Relaxed crystal structures

Bi14O14(TeO3)4Te3 (Fmm2), relaxed in r2SCAN+rVV10:
{"group": "Fmm2", "cell": {"a": 35.529, "b": 16.64, "c": 5.557}, "sites": [["Bi", "16e", 0.1252, 0.1662, 0], ["Bi", "8d", 0.1262, 0, 0.5301], ["Bi", "8d", 0.2092, 0, 0.0148], ["Bi", "16e", 0.0552, 0.1665, 0.5003], ["Bi", "8d", 0.055, 0, 0.0209], ["Te", "16e", 0.2081, 0.1684, 0.49], ["Te", "8c", 0, 0.166, 0.0073], ["Te", "4a", 0, 0, 0.493], ["O", "16e", 0.0914, 0.2499, 0.2716], ["O", "16e", 0.0885, 0.0853, 0.2478], ["O", "16e", 0.0916, 0.0855, 0.7423], ["O", "8d", 0.1552, 0, 0.8913], ["O", "16e", 0.1647, 0.2053, 0.644], ["O", "16e", 0.2277, 0.1038, 0.7373], ["O", "16e", 0.1839, 0.0913, 0.2982]]}

Bi14O14(TeO3)4TeSe2 (Fmm2), relaxed in r2SCAN+rVV10:
{"group": "Fmm2", "cell": {"a": 35.225, "b": 16.509, "c": 5.52}, "sites": [["Bi", "16e", 0.1238, 0.1653, 0.0006], ["Bi", "8d", 0.1242, 0, 0.5274], ["Bi", "8d", 0.2087, 0, 0.0135], ["Bi", "16e", 0.0524, 0.1686, 0.5], ["Bi", "8d", 0.0527, 0, 0.0187], ["Te", "16e", 0.2075, 0.1697, 0.4881], ["Se", "8c", 0, 0.167, 0.0152], ["Te", "4a", 0, 0, 0.4981], ["O", "16e", 0.0894, 0.25, 0.2716], ["O", "16e", 0.0862, 0.0857, 0.2483], ["O", "16e", 0.0893, 0.0856, 0.7425], ["O", "8d", 0.154, 0, 0.8913], ["O", "16e", 0.1636, 0.2056, 0.6443], ["O", "16e", 0.2277, 0.1049, 0.7367], ["O", "16e", 0.1832, 0.0915, 0.2968]]}

Y2Bi12O14(TeO3)4TeSe2 (Fmm2), relaxed in r2SCAN+rVV10:
{"group": "Fmm2", "cell": {"a": 35.074, "b": 16.496, "c": 5.511}, "sites": [["Bi", "16e", 0.1226, 0.1638, 0.0006], ["Y", "8d", 0.1239, 0, 0.5046], ["Bi", "8d", 0.2065, 0, 0.0031], ["Bi", "16e", 0.0522, 0.1676, 0.5056], ["Bi", "8d", 0.0537, 0, 0.0074], ["Te", "16e", 0.2055, 0.1646, 0.498], ["Se", "8c", 0, 0.1672, -0.0024], ["Te", "4a", 0, 0, 0.4919], ["O", "16e", 0.0893, 0.2489, 0.2613], ["O", "16e", 0.0882, 0.0828, 0.2514], ["O", "16e", 0.0886, 0.087, 0.7431], ["O", "8d", 0.1531, 0, 0.869], ["O", "16e", 0.1698, 0.2179, 0.6876], ["O", "16e", 0.2267, 0.0969, 0.7428], ["O", "16e", 0.1734, 0.0885, 0.3462]]}

Y2Bi12O14(TeO3)4Te2S (Fmm2), relaxed in r2SCAN+rVV10:
{"group": "Fmm2", "cell": {"a": 35.136, "b": 16.551, "c": 5.532}, "sites": [["Bi", "16e", 0.1228, 0.1654, 0.0006], ["Y", "8d", 0.1252, 0, 0.5094], ["Bi", "8d", 0.207, 0, 0.0084], ["Bi", "16e", 0.0534, 0.1627, 0.5051], ["Bi", "8d", 0.0536, 0, 0.0192], ["Te", "16e", 0.2057, 0.1642, 0.5017], ["Te", "8c", 0, 0.1652, -0.0003], ["S", "4a", 0, 0, 0.4627], ["O", "16e", 0.0895, 0.2484, 0.267], ["O", "16e", 0.0889, 0.0814, 0.255], ["O", "16e", 0.0899, 0.0864, 0.7448], ["O", "8d", 0.1543, 0, 0.8704], ["O", "16e", 0.1688, 0.2158, 0.6848], ["O", "16e", 0.2271, 0.0982, 0.7478], ["O", "16e", 0.1748, 0.0872, 0.3465]]}

La2Bi12O14(TeO3)4TeSe2 (Fmm2), relaxed in r2SCAN+rVV10:
{"group": "Fmm2", "cell": {"a": 35.194, "b": 16.648, "c": 5.531}, "sites": [["Bi", "16e", 0.1217, 0.1667, 0.0006], ["La", "8d", 0.1277, 0, 0.5054], ["Bi", "8d", 0.2101, 0, 0.0165], ["Bi", "16e", 0.0518, 0.1672, 0.5065], ["Bi", "8d", 0.054, 0, 0.0104], ["Te", "16e", 0.2068, 0.1678, 0.493], ["Se", "8c", 0, 0.1686, 0.0191], ["Te", "4a", 0, 0, 0.508], ["O", "16e", 0.0882, 0.2494, 0.2709], ["O", "16e", 0.0876, 0.0856, 0.2557], ["O", "16e", 0.088, 0.0875, 0.758], ["O", "8d", 0.1561, 0, 0.8928], ["O", "16e", 0.1618, 0.2006, 0.6374], ["O", "16e", 0.228, 0.1084, 0.7484], ["O", "16e", 0.1838, 0.0846, 0.3148]]}
